Relaxed structures: I41/amd TiO2(101) on F-43m ZnTe(110)

4 cells of TiO2(101) on 3 of ZnTe(110), with [010] along [1-1-2]; the film is strained by +2.9% and −1.6% in the plane and −0.5% along its normal. The learned potential PET-MAD placed the film on the substrate, for up to three pairs of terminations. DFT then relaxed up to 6 Å on each side of the interface, with the rest of the substrate held and the rest of the film rigid, and the same atoms of each slab alone.

The strained slab of I41/amd TiO2(101) alone (96 O and 48 Ti atoms), relaxed in r2SCAN+rVV10:
144
Lattice="4.303 6.0853 0 -8.606 6.0853 0 0 0 33.6" pbc="T T F"
O -3.145 4.032 6.93
O -0.993 7.075 6.93
O -6.372 8.595 6.93
O -4.22 11.639 6.93
O -0.301 4.301 7.569
O -5.68 5.823 7.569
O 1.851 7.344 7.569
O -3.528 8.865 7.569
Ti -1.834 3.103 7.774
Ti 0.317 6.146 7.774
Ti -5.062 7.667 7.774
Ti -2.91 10.71 7.774
O -0.188 1.94 8.295
Ti 1.239 3.213 8.338
Ti -4.14 4.734 8.338
O 1.964 4.982 8.295
Ti 3.39 6.256 8.338
O -3.415 6.504 8.295
Ti -1.988 7.777 8.338
O -1.263 9.546 8.295
O -2.613 3.651 9.282
O -0.461 6.693 9.282
O -5.84 8.214 9.282
O -3.689 11.257 9.282
O 0.94 3.426 10.367
O -4.439 4.947 10.367
O 3.091 6.469 10.367
O -2.288 7.99 10.367
Ti -3.01 3.933 11.179
Ti -0.859 6.975 11.179
Ti -6.237 8.497 11.179
Ti -4.086 11.54 11.179
O -1.565 5.191 11.334
O -6.944 6.713 11.334
O 0.586 8.234 11.334
O -4.792 9.755 11.334
O -1.41 2.802 11.815
O 0.742 5.844 11.815
O -4.637 7.366 11.815
O -2.485 10.408 11.815
Ti -0.011 4.093 11.972
Ti -5.39 5.614 11.972
Ti 2.14 7.135 11.972
Ti -3.238 8.657 11.972
O 1.486 3.021 12.72
O -3.893 4.542 12.72
O 3.637 6.063 12.72
O -1.741 7.585 12.72
O -0.272 4.293 13.881
O -5.651 5.815 13.881
O 1.879 7.336 13.881
O -3.499 8.857 13.881
Ti 1.223 3.222 14.624
Ti -4.156 4.743 14.624
Ti 3.374 6.264 14.624
Ti -2.004 7.786 14.624
O 0.485 1.461 14.798
O 2.636 4.504 14.798
O -2.742 6.025 14.798
O -0.591 9.068 14.798
O -2.598 3.641 15.304
O -0.447 6.684 15.304
O -5.825 8.205 15.304
O -3.674 11.248 15.304
Ti -1.187 4.924 15.473
Ti -6.566 6.445 15.473
Ti 0.965 7.967 15.473
Ti -4.414 9.488 15.473
O 0.31 3.852 16.221
O -5.069 5.373 16.221
O 2.462 6.895 16.221
O -2.917 8.416 16.221
O -1.448 5.124 17.382
O -6.827 6.646 17.382
O 0.704 8.167 17.382
O -4.675 9.688 17.382
Ti 0.047 4.053 18.125
Ti -5.331 5.574 18.125
Ti 2.199 7.096 18.125
Ti -3.18 8.617 18.125
O -0.691 2.292 18.299
O 1.461 5.335 18.299
O -3.918 6.856 18.299
O -1.767 9.899 18.299
O 1.605 2.951 18.805
O -3.774 4.472 18.805
O 3.756 5.994 18.805
O -1.622 7.515 18.805
Ti -2.362 5.755 18.975
Ti -7.741 7.277 18.975
Ti -0.211 8.798 18.975
Ti -5.59 10.319 18.975
O -0.865 4.683 19.722
O -6.244 6.205 19.722
O 1.286 7.726 19.722
O -4.093 9.247 19.722
O 0.604 1.392 20.883
O 2.755 4.434 20.883
O -2.623 5.956 20.883
O -0.472 8.998 20.883
Ti -1.128 4.884 21.627
Ti -6.507 6.405 21.627
Ti 1.023 7.927 21.627
Ti -4.356 9.448 21.627
O -1.866 3.124 21.8
O 0.285 6.166 21.8
O -5.094 7.688 21.8
O -2.942 10.73 21.8
O 0.433 3.782 22.26
O -4.946 5.303 22.26
O 2.584 6.825 22.26
O -2.795 8.346 22.26
Ti -0.28 2.003 22.417
Ti 1.871 5.046 22.417
Ti -3.507 6.567 22.417
Ti -1.356 9.61 22.417
O -2.073 5.55 23.231
O -7.452 7.071 23.231
O 0.078 8.593 23.231
O -5.3 10.114 23.231
O -0.668 2.277 24.314
O 1.483 5.319 24.314
O -3.895 6.841 24.314
O -1.744 9.883 24.314
Ti 0.845 1.204 25.269
O -3.097 3.994 25.297
Ti 2.996 4.247 25.269
Ti -2.382 5.768 25.269
O -0.946 7.037 25.297
O -6.324 8.558 25.297
Ti -0.231 8.811 25.269
O -4.173 11.601 25.297
Ti -1.46 2.835 25.81
Ti 0.691 5.878 25.81
Ti -4.688 7.399 25.81
Ti -2.536 10.442 25.81
O -0.832 4.674 26.044
O -6.211 6.195 26.044
O 1.319 7.716 26.044
O -4.06 9.238 26.044
O -0.143 1.906 26.669
O 2.008 4.949 26.669
O -3.371 6.47 26.669
O -1.219 9.513 26.669
